Relaxed structures: Pm-3m BaZrO3(100) on Fdd2 Sr3As4(110)

4 cells of BaZrO3(100) on 1 of Sr3As4(110), with [011] along [001]; the film is strained by +0.9% and −2.0% in the plane and +0.5% along its normal. The learned potential PET-MAD placed the film on the substrate, for up to three pairs of terminations. DFT then relaxed up to 6 Å on each side of the interface, with the rest of the substrate held and the rest of the film rigid, and the same atoms of each slab alone.

The interface (32 As, 20 Ba, 60 O, 24 Sr and 20 Zr atoms), relaxed in r2SCAN+rVV10:
156
Lattice="5.9836 0 0 0 11.6323 0 0 0 56" pbc="T T F"
As 0.093 8.869 6.51
Sr 1.339 6.184 7.364
Sr 5.905 0.095 7.487
As 5.949 3.261 8.073
As 4.441 5.221 8.197
As 1.701 9.26 8.297
Sr 4.559 8.394 9.206
Sr 2.992 2.768 9.379
As 4.307 0.033 10.057
As 0.033 1.852 10.207
As 1.556 7.593 10.22
Sr 5.825 4.958 11.105
Sr 1.34 10.704 11.176
As 5.874 7.98 12.016
As 2.882 4.154 12.157
Sr 4.337 1.411 13.01
Sr 2.841 7.187 13.059
As 3.006 10.291 13.936
As 1.387 0.531 13.98
As 4.502 4.54 13.99
Sr 1.504 3.69 14.946
Sr 0.008 9.506 14.946
As 4.502 2.841 15.902
As 1.387 6.849 15.911
As 3.006 8.722 15.956
Sr 2.841 0.194 16.832
Sr 4.337 5.969 16.881
As 2.882 3.227 17.735
As 5.874 11.033 17.875
Sr 1.345 8.29 18.728
Sr 5.833 2.433 18.777
As 0.014 5.538 19.654
As 4.378 7.41 19.699
As 1.51 11.419 19.708
Sr 3 4.753 20.664
Sr 4.495 10.569 20.664
As 4.378 2.096 21.629
As 1.51 9.72 21.62
As 0.014 3.969 21.674
Sr 1.345 1.216 22.6
Sr 5.833 7.073 22.551
As 2.889 6.32 23.388
As 5.874 10.106 23.453
Sr 4.271 3.483 24.441
Sr 2.825 9.308 24.554
As 4.441 6.763 25.286
As 3.039 0.698 25.629
As 1.312 2.466 25.64
Sr 1.386 5.775 25.965
Sr 0.048 11.376 26.376
As 4.611 5.113 27.104
As 1.4 8.842 27.581
As 3.029 10.799 27.62
As 2.608 5.122 28.431
Sr 4.251 8.022 28.481
Sr 3.88 2.369 28.615
O 5.381 1.076 30.197
O 2.504 1.282 30.469
O 5.248 3.843 30.513
O 5.407 6.9 30.466
O 5.226 9.704 30.507
Zr 0.996 8.393 30.575
Zr 3.909 11.251 30.596
Zr 0.907 2.576 30.726
Zr 3.949 5.439 30.675
O 2.488 7.066 30.87
O 2.321 9.929 30.853
O 2.289 4.019 31.123
O 4.013 11.398 32.635
O 0.679 2.345 32.678
Ba 3.868 2.565 32.719
O 4.043 5.501 32.737
Ba 0.914 5.554 32.685
O 0.741 8.394 32.676
Ba 3.931 8.39 32.658
Ba 0.892 11.233 32.671
O 2.396 3.983 34.726
O 2.417 9.817 34.734
O 2.353 1.079 34.766
Zr 0.871 2.554 34.82
O 5.404 4.031 34.83
Zr 3.893 5.48 34.798
O 2.35 6.898 34.771
Zr 0.884 8.381 34.784
O 5.414 9.886 34.816
Zr 3.893 11.294 34.801
O 5.336 1.139 34.909
O 5.348 6.965 34.882
O 0.887 2.563 36.894
Ba 3.879 2.563 36.894
Ba 0.887 5.471 36.894
O 3.879 5.471 36.894
O 0.887 8.379 36.894
Ba 3.879 8.379 36.894
Ba 0.887 11.287 36.894
O 3.879 11.287 36.894
O 2.383 1.109 39.002
O 5.375 1.109 39.002
Zr 0.887 2.563 39.002
O 2.383 4.017 39.002
O 5.375 4.017 39.002
Zr 3.879 5.471 39.002
O 2.383 6.925 39.002
O 5.375 6.925 39.002
Zr 0.887 8.379 39.002
O 2.383 9.833 39.002
O 5.375 9.833 39.002
Zr 3.879 11.287 39.002
O 0.887 2.563 41.11
Ba 3.879 2.563 41.11
Ba 0.887 5.471 41.11
O 3.879 5.471 41.11
O 0.887 8.379 41.11
Ba 3.879 8.379 41.11
Ba 0.887 11.287 41.11
O 3.879 11.287 41.11
O 2.383 1.109 43.218
O 5.375 1.109 43.218
Zr 0.887 2.563 43.218
O 2.383 4.017 43.218
O 5.375 4.017 43.218
Zr 3.879 5.471 43.218
O 2.383 6.925 43.218
O 5.375 6.925 43.218
Zr 0.887 8.379 43.218
O 2.383 9.833 43.218
O 5.375 9.833 43.218
Zr 3.879 11.287 43.218
O 0.888 2.561 45.312
Ba 3.882 2.564 45.29
Ba 0.89 5.472 45.29
O 3.88 5.469 45.312
O 0.888 8.377 45.312
Ba 3.882 8.381 45.29
Ba 0.89 11.289 45.29
O 3.88 11.285 45.312
O 2.38 1.104 47.441
O 5.375 1.107 47.443
O 2.384 4.015 47.443
O 5.372 4.012 47.441
O 2.38 6.92 47.441
O 5.375 6.923 47.443
O 2.384 9.831 47.443
O 5.372 9.828 47.441
Zr 0.889 2.563 47.468
Zr 3.881 5.471 47.468
Zr 0.889 8.379 47.468
Zr 3.881 11.287 47.468
Ba 3.889 2.568 49.376
Ba 0.897 5.476 49.376
Ba 3.889 8.384 49.376
Ba 0.897 11.292 49.376
O 0.882 2.556 49.516
O 3.873 5.464 49.516
O 0.882 8.372 49.516
O 3.873 11.28 49.516

The strained slab of Pm-3m BaZrO3(100) alone (20 Ba, 60 O and 20 Zr atoms), relaxed in r2SCAN+rVV10:
100
Lattice="5.9836 0 0 0 11.6323 0 0 0 32" pbc="T T F"
O 2.401 1.095 6.58
O 5.394 1.081 6.573
Zr 0.894 2.545 6.608
O 2.39 4.003 6.579
O 5.381 3.991 6.578
Zr 3.887 5.454 6.609
O 2.401 6.911 6.583
O 5.394 6.898 6.574
Zr 0.895 8.362 6.609
O 2.391 9.818 6.578
O 5.381 9.807 6.578
Zr 3.887 11.27 6.608
Ba 3.889 2.549 8.528
Ba 0.899 5.456 8.528
Ba 3.89 8.365 8.526
Ba 0.898 11.272 8.528
O 0.895 2.541 8.598
O 3.894 5.452 8.599
O 0.895 8.36 8.599
O 3.894 11.267 8.598
O 2.334 1.034 10.714
O 5.33 1.144 10.716
Zr 0.894 2.546 10.723
O 2.447 3.942 10.711
O 5.436 4.052 10.716
Zr 3.886 5.454 10.723
O 2.334 6.849 10.714
O 5.329 6.96 10.716
Zr 0.894 8.362 10.723
O 2.447 9.758 10.711
O 5.435 9.868 10.718
Zr 3.886 11.27 10.723
O 0.896 2.546 12.805
Ba 3.888 2.546 12.805
Ba 0.896 5.454 12.805
O 3.888 5.454 12.805
O 0.896 8.362 12.805
Ba 3.888 8.362 12.805
Ba 0.896 11.27 12.805
O 3.888 11.27 12.805
O 2.392 1.092 14.913
O 5.384 1.092 14.913
Zr 0.896 2.546 14.913
O 2.392 4 14.913
O 5.384 4 14.913
Zr 3.888 5.454 14.913
O 2.392 6.908 14.913
O 5.384 6.908 14.913
Zr 0.896 8.362 14.913
O 2.392 9.816 14.913
O 5.384 9.816 14.913
Zr 3.888 11.27 14.913
O 0.896 2.546 17.021
Ba 3.888 2.546 17.021
Ba 0.896 5.454 17.021
O 3.888 5.454 17.021
O 0.896 8.362 17.021
Ba 3.888 8.362 17.021
Ba 0.896 11.27 17.021
O 3.888 11.27 17.021
O 2.392 1.092 19.129
O 5.384 1.092 19.129
Zr 0.896 2.546 19.129
O 2.392 4 19.129
O 5.384 4 19.129
Zr 3.888 5.454 19.129
O 2.392 6.908 19.129
O 5.384 6.908 19.129
Zr 0.896 8.362 19.129
O 2.392 9.816 19.129
O 5.384 9.816 19.129
Zr 3.888 11.27 19.129
O 0.897 2.544 21.223
Ba 3.891 2.547 21.201
Ba 0.899 5.455 21.201
O 3.888 5.452 21.223
O 0.897 8.36 21.223
Ba 3.891 8.364 21.201
Ba 0.899 11.272 21.201
O 3.888 11.268 21.223
O 2.388 1.087 23.352
O 5.384 1.09 23.354
Zr 0.898 2.546 23.379
O 2.392 3.998 23.354
O 5.38 3.995 23.352
Zr 3.89 5.454 23.379
O 2.388 6.903 23.352
O 5.384 6.906 23.354
Zr 0.898 8.362 23.379
O 2.392 9.814 23.354
O 5.38 9.811 23.352
Zr 3.89 11.27 23.379
Ba 3.897 2.551 25.287
Ba 0.906 5.459 25.287
Ba 3.897 8.367 25.287
Ba 0.906 11.275 25.287
O 0.89 2.539 25.427
O 3.882 5.447 25.427
O 0.89 8.355 25.427
O 3.882 11.263 25.427

The interface (32 As, 20 Ba, 60 O, 24 Sr and 20 Zr atoms), relaxed in r2SCAN+rVV10:
156
Lattice="5.9836 0 0 0 11.6323 0 0 0 57.6" pbc="T T F"
As 0.093 8.869 7.2
Sr 1.339 6.184 8.054
Sr 5.905 0.095 8.177
As 5.949 3.261 8.763
As 4.441 5.221 8.886
As 1.701 9.26 8.987
Sr 4.559 8.394 9.896
Sr 2.992 2.768 10.068
As 4.307 0.033 10.747
As 0.033 1.852 10.897
As 1.556 7.593 10.909
Sr 5.825 4.958 11.795
Sr 1.34 10.704 11.866
As 5.874 7.98 12.706
As 2.882 4.154 12.847
Sr 4.337 1.411 13.7
Sr 2.841 7.187 13.749
As 3.006 10.291 14.626
As 1.387 0.531 14.67
As 4.502 4.54 14.68
Sr 1.504 3.69 15.636
Sr 0.008 9.506 15.636
As 4.502 2.841 16.591
As 1.387 6.849 16.601
As 3.006 8.722 16.645
Sr 2.841 0.194 17.522
Sr 4.337 5.969 17.571
As 2.882 3.227 18.424
As 5.874 11.033 18.565
Sr 1.345 8.29 19.418
Sr 5.833 2.433 19.467
As 0.014 5.538 20.344
As 4.378 7.41 20.388
As 1.51 11.419 20.398
Sr 3 4.753 21.354
Sr 4.495 10.569 21.354
As 4.378 2.096 22.319
As 1.51 9.72 22.31
As 0.014 3.969 22.364
Sr 5.833 7.073 23.24
Sr 1.345 1.216 23.29
As 2.853 6.313 24.108
As 5.874 10.106 24.143
Sr 4.311 3.549 25.126
Sr 2.828 9.298 25.219
As 4.437 6.703 25.974
As 3.062 0.75 26.162
As 1.345 2.534 26.375
Sr 1.398 5.76 26.782
Sr 0.059 11.444 26.972
As 4.498 5.159 27.932
As 1.472 9.001 28.173
As 3.001 10.973 28.261
Sr 3.562 2.477 28.994
Sr 4.283 8.051 29.044
As 2.515 5.332 29.418
O 4.245 2.349 31.426
O 4.408 8.263 31.484
Ba 1.296 8.21 31.617
O 1.054 11.339 31.612
Ba 1.172 2.501 31.731
O 0.988 5.431 31.703
Ba 4.314 11.176 31.671
Ba 4.395 5.354 31.837
O 2.804 9.78 33.533
O 2.664 1.079 33.645
O 2.79 3.949 33.608
O 2.727 6.872 33.625
Zr 4.271 8.286 33.644
Zr 1.244 11.181 33.597
O 5.635 0.944 33.727
Zr 4.221 2.433 33.653
O 5.792 3.81 33.706
Zr 1.27 5.382 33.678
O 5.786 9.677 33.685
O 5.699 6.802 33.832
Ba 1.236 2.443 35.8
O 4.184 2.469 35.76
O 1.271 5.349 35.8
Ba 4.239 5.37 35.818
Ba 1.248 8.297 35.792
O 4.171 8.325 35.763
O 1.266 11.178 35.777
Ba 4.229 11.183 35.798
O 2.731 1.01 37.876
O 5.722 1.01 37.876
Zr 4.226 2.463 37.876
O 2.731 3.918 37.876
O 5.722 3.918 37.876
Zr 1.235 5.372 37.876
O 2.731 6.826 37.876
O 5.722 6.826 37.876
Zr 4.226 8.28 37.876
O 2.731 9.734 37.876
O 5.722 9.734 37.876
Zr 1.235 11.188 37.876
Ba 1.235 2.463 39.984
O 4.226 2.463 39.984
O 1.235 5.372 39.984
Ba 4.226 5.372 39.984
Ba 1.235 8.28 39.984
O 4.226 8.28 39.984
O 1.235 11.188 39.984
Ba 4.226 11.188 39.984
O 2.731 1.01 42.092
O 5.722 1.01 42.092
Zr 4.226 2.463 42.092
O 2.731 3.918 42.092
O 5.722 3.918 42.092
Zr 1.235 5.372 42.092
O 2.731 6.826 42.092
O 5.722 6.826 42.092
Zr 4.226 8.28 42.092
O 2.731 9.734 42.092
O 5.722 9.734 42.092
Zr 1.235 11.188 42.092
Ba 1.235 2.463 44.199
O 4.226 2.463 44.199
O 1.235 5.372 44.199
Ba 4.226 5.372 44.199
Ba 1.235 8.28 44.199
O 4.226 8.28 44.199
O 1.235 11.188 44.199
Ba 4.226 11.188 44.199
O 2.733 1.007 46.29
O 5.722 1.008 46.288
Zr 4.223 2.463 46.281
O 2.731 3.916 46.288
O 5.725 3.915 46.29
Zr 1.232 5.371 46.281
O 2.733 6.823 46.29
O 5.722 6.824 46.288
Zr 4.223 8.279 46.281
O 2.731 9.732 46.288
O 5.725 9.731 46.29
Zr 1.232 11.187 46.281
O 4.23 2.461 48.406
O 1.238 5.369 48.406
O 4.23 8.277 48.406
O 1.238 11.185 48.406
Ba 1.234 2.464 48.477
Ba 4.226 5.372 48.477
Ba 1.234 8.28 48.477
Ba 4.226 11.189 48.477
O 2.734 1.004 50.429
O 5.724 1.007 50.424
Zr 4.225 2.462 50.396
O 2.732 3.915 50.424
O 5.725 3.913 50.429
Zr 1.233 5.37 50.396
O 2.734 6.821 50.429
O 5.724 6.823 50.424
Zr 4.225 8.278 50.396
O 2.732 9.732 50.424
O 5.725 9.729 50.429
Zr 1.233 11.187 50.396

The strained slab of Pm-3m BaZrO3(100) alone (20 Ba, 60 O and 20 Zr atoms), relaxed in r2SCAN+rVV10:
100
Lattice="5.9836 0 0 0 11.6323 0 0 0 32" pbc="T T F"
O 4.349 2.459 6.578
O 1.113 5.372 6.578
O 4.356 8.275 6.578
O 1.116 11.191 6.578
Ba 1.183 2.496 6.682
Ba 4.289 5.404 6.682
Ba 1.181 8.311 6.681
Ba 4.288 11.22 6.681
O 2.562 1.195 8.605
Zr 4.229 2.479 8.622
O 2.904 4.103 8.601
Zr 1.239 5.388 8.622
O 2.562 7.012 8.602
Zr 4.23 8.296 8.622
O 2.905 9.919 8.599
Zr 1.239 11.204 8.622
O 5.553 0.848 8.696
O 5.897 3.756 8.692
O 5.553 6.664 8.697
O 5.898 9.572 8.693
Ba 1.238 2.47 10.807
O 4.202 2.477 10.77
O 1.265 5.384 10.77
Ba 4.229 5.377 10.807
Ba 1.238 8.285 10.806
O 4.202 8.293 10.769
O 1.266 11.2 10.77
Ba 4.229 11.194 10.807
O 2.733 1.018 12.873
O 5.725 1.018 12.873
Zr 4.229 2.472 12.873
O 2.733 3.926 12.873
O 5.725 3.926 12.873
Zr 1.238 5.38 12.873
O 2.733 6.834 12.873
O 5.725 6.834 12.873
Zr 4.229 8.288 12.873
O 2.733 9.742 12.873
O 5.725 9.742 12.873
Zr 1.238 11.196 12.873
Ba 1.238 2.472 14.981
O 4.229 2.472 14.981
O 1.238 5.38 14.981
Ba 4.229 5.38 14.981
Ba 1.238 8.288 14.981
O 4.229 8.288 14.981
O 1.238 11.196 14.981
Ba 4.229 11.196 14.981
O 2.733 1.018 17.089
O 5.725 1.018 17.089
Zr 4.229 2.472 17.089
O 2.733 3.926 17.089
O 5.725 3.926 17.089
Zr 1.238 5.38 17.089
O 2.733 6.834 17.089
O 5.725 6.834 17.089
Zr 4.229 8.288 17.089
O 2.733 9.742 17.089
O 5.725 9.742 17.089
Zr 1.238 11.196 17.089
Ba 1.238 2.472 19.197
O 4.229 2.472 19.197
O 1.238 5.38 19.197
Ba 4.229 5.38 19.197
Ba 1.238 8.288 19.197
O 4.229 8.288 19.197
O 1.238 11.196 19.197
Ba 4.229 11.196 19.197
O 2.736 1.015 21.288
O 5.725 1.017 21.286
Zr 4.226 2.471 21.279
O 2.733 3.925 21.286
O 5.728 3.923 21.288
Zr 1.234 5.379 21.279
O 2.736 6.831 21.288
O 5.725 6.833 21.286
Zr 4.226 8.287 21.279
O 2.733 9.741 21.286
O 5.728 9.739 21.288
Zr 1.234 11.195 21.279
O 4.233 2.47 23.403
O 1.241 5.378 23.403
O 4.233 8.286 23.403
O 1.241 11.194 23.403
Ba 1.237 2.473 23.474
Ba 4.229 5.381 23.474
Ba 1.237 8.289 23.474
Ba 4.229 11.197 23.474
O 2.737 1.013 25.426
O 5.727 1.016 25.422
Zr 4.228 2.471 25.393
O 2.735 3.924 25.422
O 5.729 3.921 25.426
Zr 1.236 5.379 25.393
O 2.737 6.829 25.426
O 5.727 6.832 25.422
Zr 4.228 8.287 25.393
O 2.735 9.74 25.422
O 5.729 9.737 25.426
Zr 1.236 11.195 25.393
